Relaxed point defects in Bi24V2O41 (P222)

Each is one defect in a periodic cell, named by the atoms that it adds and removes. Nearby atoms may have rearranged, and its site needn't be the most stable one. Unless it was free, the lattice is the bulk crystal's, which may come from another functional.

P in place of one V atom (Bi24O41PV), loosely relaxed in r2SCAN:
67
Lattice="0 -10.2655 0 -10.2714 0 0 0 0 -10.322" pbc="T T T"
O -7.583 -6.467 -10.298
O -2.69 -3.8 -10.292
Bi -3.453 -8.557 -10.139
Bi -6.817 -1.708 -10.136
O -9.284 -9.275 -9.302
O -0.982 -0.987 -9.301
O -5.106 -7.698 -8.968
O -5.168 -2.57 -8.963
Bi -6.961 -5.331 -8.57
Bi -3.31 -4.937 -8.565
Bi -0.295 -6.984 -8.493
Bi -9.977 -3.283 -8.494
O -2.103 -8.205 -8.209
O -8.172 -2.059 -8.212
O -1.364 -5.207 -7.797
O -8.905 -5.059 -7.8
O -6.502 -10.192 -7.632
O -3.773 -0.077 -7.629
O -7.213 -7.201 -7.265
O -3.058 -3.066 -7.261
Bi -1.816 -9.992 -6.979
Bi -5.394 -8.42 -7
Bi -4.879 -1.853 -6.994
Bi -8.46 -0.275 -6.981
O -10.201 -7.64 -6.523
O -0.068 -2.626 -6.524
O -6.024 -4.215 -6.061
O -4.236 -6.05 -6.049
Bi -8.425 -6.931 -5.458
Bi -1.844 -3.335 -5.454
O -2.538 -8.888 -5.224
P -5.132 -5.129 -5.164
O -7.734 -1.376 -5.227
O -7.727 -8.884 -5.1
O -2.538 -1.379 -5.099
Bi -1.839 -6.934 -4.868
Bi -8.43 -3.329 -4.867
O -6.048 -6.024 -4.272
O -4.222 -4.225 -4.275
O -0.067 -7.641 -3.797
O -10.203 -2.624 -3.798
Bi -8.455 -9.986 -3.35
Bi -4.874 -8.415 -3.329
Bi -5.391 -1.845 -3.324
Bi -1.814 -0.277 -3.348
O -3.054 -7.203 -3.06
O -7.215 -3.057 -3.059
O -3.773 -10.189 -2.703
O -6.497 -0.072 -2.699
O -8.906 -5.201 -2.529
O -1.363 -5.061 -2.525
O -8.163 -8.201 -2.118
O -2.105 -2.061 -2.114
Bi -9.971 -6.979 -1.829
Bi -3.309 -5.334 -1.759
Bi -6.96 -4.928 -1.763
Bi -0.296 -3.282 -1.828
O -5.163 -7.695 -1.36
O -5.104 -2.569 -1.356
O -0.979 -9.274 -1.022
O -9.289 -0.99 -1.028
Bi -6.815 -8.553 -0.189
Bi -3.453 -1.712 -0.181
O -2.689 -6.47 -0.03
O -7.582 -3.795 -0.031
V -10.268 0 -0.002
O -5.132 -0.002 -0.006

P in place of one V atom (Bi24O41PV, charge +2), loosely relaxed in r2SCAN:
67
Lattice="0 -10.2655 0 -10.2714 0 0 0 0 -10.322" pbc="T T T"
O -7.615 -6.5 -10.299
O -7.577 -3.787 -10.305
O -4.565 -0.196 -10.285
Bi -3.322 -8.43 -10.24
O -2.607 -3.705 -10.218
Bi -6.851 -1.789 -9.979
O -1.632 -0.873 -9.56
O -9.644 -9.506 -9.095
O -5.084 -7.796 -9.068
O -5.075 -2.608 -8.964
Bi -0.259 -7.06 -8.516
Bi -6.917 -5.445 -8.521
Bi -3.275 -4.965 -8.494
Bi -9.941 -3.4 -8.414
O -2.145 -8.191 -8.251
O -8.12 -2.144 -8.153
O -1.306 -5.254 -7.813
O -8.872 -5.136 -7.773
O -6.508 -0.009 -7.727
O -3.842 -0.097 -7.469
O -7.244 -7.301 -7.336
O -3.012 -3.11 -7.218
Bi -5.36 -8.54 -7.103
Bi -1.841 -10.02 -7.041
Bi -4.845 -1.956 -6.932
Bi -8.432 -0.322 -6.929
O -10.207 -7.682 -6.532
O -0.018 -2.669 -6.473
O -4.164 -6.03 -6.1
O -6.008 -4.264 -6.126
Bi -8.411 -6.954 -5.507
Bi -1.816 -3.345 -5.377
O -2.469 -8.907 -5.256
P -5.083 -5.128 -5.213
O -7.719 -8.91 -5.096
O -7.697 -1.372 -5.142
O -2.524 -1.392 -5.093
Bi -1.797 -6.933 -4.974
Bi -8.458 -3.311 -4.776
O -5.964 -6.024 -4.289
O -4.194 -4.183 -4.34
O -0.041 -7.583 -3.842
O -10.23 -2.535 -3.738
Bi -4.905 -8.338 -3.445
Bi -1.86 -0.197 -3.412
Bi -8.466 -9.949 -3.343
Bi -5.426 -1.745 -3.303
O -3.062 -7.168 -3.133
O -7.239 -2.984 -2.974
O -3.83 -10.135 -2.826
O -1.39 -4.978 -2.617
O -6.527 -0.005 -2.585
O -8.923 -5.082 -2.517
O -8.186 -8.119 -2.135
O -2.142 -1.937 -1.977
Bi -10.015 -6.888 -1.882
Bi -3.329 -5.336 -1.903
Bi -6.959 -4.841 -1.775
Bi -0.285 -3.263 -1.789
O -5.188 -7.676 -1.443
O -5.074 -2.608 -1.381
O -0.884 -9.129 -1.085
O -9.479 -1.085 -0.876
Bi -6.86 -8.458 -0.339
Bi -3.431 -1.842 -0.217
O -2.63 -6.31 -0.089
V -0.248 -0.036 -0.009

P in place of one V atom (Bi24O41PV, charge -2), loosely relaxed in r2SCAN:
67
Lattice="0 -10.2655 0 -10.2714 0 0 0 0 -10.322" pbc="T T T"
O -5.161 -0.001 -10.3
V -0.026 -0.04 -10.32
Bi -3.532 -8.443 -10.216
O -2.717 -6.394 -10.246
O -2.679 -3.715 -10.214
Bi -6.795 -1.792 -10.136
O -9.321 -9.343 -9.303
O -0.946 -1.069 -9.275
O -5.266 -7.691 -9.062
O -5.17 -2.609 -8.921
Bi -7.064 -5.558 -8.721
Bi -0.514 -7.073 -8.625
Bi -3.386 -4.895 -8.544
Bi -10.099 -3.402 -8.383
O -8.229 -2.202 -8.29
O -2.261 -8.298 -8.244
O -1.451 -5.286 -7.78
O -8.971 -5.209 -7.839
O -7.608 -7.56 -7.687
O -6.628 -0.108 -7.744
O -3.911 -0.136 -7.461
Bi -5.687 -8.517 -7.119
O -3.116 -3.058 -7.098
Bi -8.592 -0.466 -7.059
Bi -1.945 -10.023 -6.883
Bi -5.008 -1.944 -6.919
O -0.111 -7.728 -6.635
O -10.266 -2.666 -6.448
O -4.067 -5.876 -5.942
Bi -8.521 -6.979 -5.775
O -5.996 -4.161 -5.831
P -5.593 -5.675 -5.578
O -7.707 -8.897 -5.291
O -7.716 -1.44 -5.297
O -2.617 -8.813 -5.206
Bi -2.007 -3.333 -5.186
Bi -1.882 -6.855 -4.957
O -2.425 -1.279 -4.971
Bi -8.4 -3.383 -4.807
O -5.79 -6.006 -4.04
O -0.073 -7.553 -3.909
O -10.111 -2.557 -3.693
O -3.597 -3.572 -3.604
Bi -8.334 -9.991 -3.497
Bi -4.787 -8.37 -3.42
Bi -5.164 -1.951 -3.333
Bi -1.694 -0.149 -3.213
O -3 -7.096 -3.07
O -7.078 -3.075 -3.055
O -6.423 -10.229 -2.734
O -8.807 -5.178 -2.655
O -3.668 -10.109 -2.615
O -1.266 -4.954 -2.423
O -8.176 -8.178 -2.281
Bi -9.924 -6.9 -1.953
Bi -3.29 -5.127 -1.876
Bi -6.852 -4.995 -1.866
O -1.864 -1.835 -1.859
Bi -0.15 -3.175 -1.715
O -5.216 -7.685 -1.451
O -5.011 -2.522 -1.299
O -9.286 -0.96 -1.068
O -1.038 -9.258 -0.939
Bi -6.859 -8.663 -0.393
O -7.7 -6.552 -0.17
O -7.476 -3.893 -0.078
Bi -3.412 -1.631 -0.074

P in place of one V atom (Bi24O41PV, charge -1, atomic moments summing to 0.6 μB), loosely relaxed in r2SCAN:
67
Lattice="0 -10.2655 0 -10.2714 0 0 0 0 -10.322" pbc="T T T"
O -5.157 -0.001 -10.301
V -0.001 -0.022 -10.311
Bi -3.5 -8.455 -10.216
O -2.688 -6.401 -10.248
O -2.646 -3.707 -10.24
Bi -6.799 -1.765 -10.134
O -9.286 -9.318 -9.302
O -0.927 -1.051 -9.273
O -5.236 -7.71 -9.06
O -5.166 -2.602 -8.939
Bi -7.089 -5.504 -8.718
Bi -0.508 -7.042 -8.619
Bi -3.37 -4.895 -8.61
Bi -10.103 -3.365 -8.378
O -8.212 -2.19 -8.276
O -2.25 -8.283 -8.227
O -8.996 -5.192 -7.852
O -1.459 -5.269 -7.778
O -6.612 -0.09 -7.748
O -7.491 -7.453 -7.563
O -3.898 -0.115 -7.497
Bi -5.613 -8.563 -7.137
O -3.123 -3.063 -7.106
Bi -8.584 -0.454 -7.043
Bi -1.926 -10.014 -6.887
Bi -4.984 -1.918 -6.949
O -0.101 -7.734 -6.621
O -10.264 -2.638 -6.434
O -4.09 -5.916 -5.978
O -6.005 -4.183 -5.903
Bi -8.574 -7.023 -5.697
P -5.501 -5.571 -5.514
O -7.747 -8.925 -5.264
O -7.729 -1.437 -5.281
O -2.607 -8.829 -5.198
Bi -2.024 -3.329 -5.202
O -2.458 -1.28 -4.979
Bi -1.859 -6.882 -4.923
Bi -8.48 -3.357 -4.814
O -5.853 -6.02 -4.101
O -0.055 -7.567 -3.897
O -3.699 -3.664 -3.702
O -10.129 -2.533 -3.678
Bi -8.331 -10.014 -3.451
Bi -4.79 -8.464 -3.395
Bi -5.179 -1.981 -3.346
Bi -1.688 -0.18 -3.224
O -3.019 -7.109 -3.077
O -7.088 -3.093 -3.081
O -6.408 -10.225 -2.714
O -3.652 -10.125 -2.59
O -8.835 -5.171 -2.633
O -1.28 -4.967 -2.461
O -8.165 -8.168 -2.272
Bi -9.915 -6.913 -1.92
Bi -3.291 -5.157 -1.893
O -1.917 -1.887 -1.915
Bi -6.89 -4.965 -1.831
Bi -0.185 -3.195 -1.71
O -5.19 -7.693 -1.449
O -5.019 -2.541 -1.31
O -9.284 -0.958 -1.067
O -1.023 -9.26 -0.941
Bi -6.843 -8.649 -0.383
O -7.707 -6.537 -0.141
O -7.529 -3.863 -0.082
Bi -3.411 -1.631 -0.11

P in place of one V atom (Bi24O41PV, charge +1, atomic moments summing to 0.9 μB), loosely relaxed in r2SCAN:
67
Lattice="0 -10.2655 0 -10.2714 0 0 0 0 -10.322" pbc="T T T"
O -7.589 -6.504 -10.284
O -2.645 -3.767 -10.264
O -4.929 -0.097 -10.315
Bi -3.357 -8.493 -10.195
Bi -6.894 -1.779 -10.037
O -1.337 -0.819 -9.437
O -9.385 -9.371 -9.211
O -5.06 -7.747 -9.028
O -5.196 -2.628 -8.936
Bi -3.28 -4.966 -8.552
Bi -0.246 -7.039 -8.507
Bi -6.915 -5.393 -8.531
Bi -9.964 -3.37 -8.442
O -2.103 -8.205 -8.236
O -8.167 -2.1 -8.166
O -1.319 -5.233 -7.825
O -8.876 -5.1 -7.778
O -6.502 -10.237 -7.677
O -3.818 -0.11 -7.58
O -7.198 -7.247 -7.301
O -3.049 -3.1 -7.255
Bi -5.345 -8.503 -7.067
Bi -1.837 -10.039 -7.04
Bi -4.887 -1.929 -6.952
Bi -8.438 -0.279 -6.948
O -10.173 -7.669 -6.531
O -0.063 -2.657 -6.494
O -6.015 -4.292 -6.111
O -4.187 -6.057 -6.047
Bi -8.396 -6.934 -5.479
Bi -1.863 -3.355 -5.414
O -2.501 -8.915 -5.253
P -5.102 -5.141 -5.19
O -7.742 -1.36 -5.169
O -7.709 -8.891 -5.089
O -2.565 -1.402 -5.102
Bi -1.809 -6.954 -4.951
Bi -8.486 -3.304 -4.812
O -5.983 -6.017 -4.264
O -4.219 -4.191 -4.337
O -0.033 -7.61 -3.834
O -10.245 -2.558 -3.761
Bi -4.877 -8.373 -3.403
Bi -1.843 -0.261 -3.396
Bi -8.455 -9.95 -3.342
Bi -5.421 -1.776 -3.292
O -3.043 -7.185 -3.11
O -7.259 -2.997 -3.013
O -3.798 -10.158 -2.758
O -8.91 -5.126 -2.561
O -1.385 -5.02 -2.588
O -6.515 -0.018 -2.617
O -8.158 -8.138 -2.111
O -2.137 -2.001 -2.045
Bi -10.001 -6.915 -1.873
Bi -3.327 -5.347 -1.849
Bi -6.965 -4.842 -1.79
Bi -0.32 -3.259 -1.796
O -5.146 -7.687 -1.409
O -5.143 -2.615 -1.364
O -0.834 -9.155 -1.101
O -9.385 -1.088 -0.913
Bi -6.831 -8.477 -0.297
Bi -3.477 -1.787 -0.186
O -2.644 -6.413 -0.081
V -0.086 -10.257 -0.007
O -7.643 -3.798 -0.002
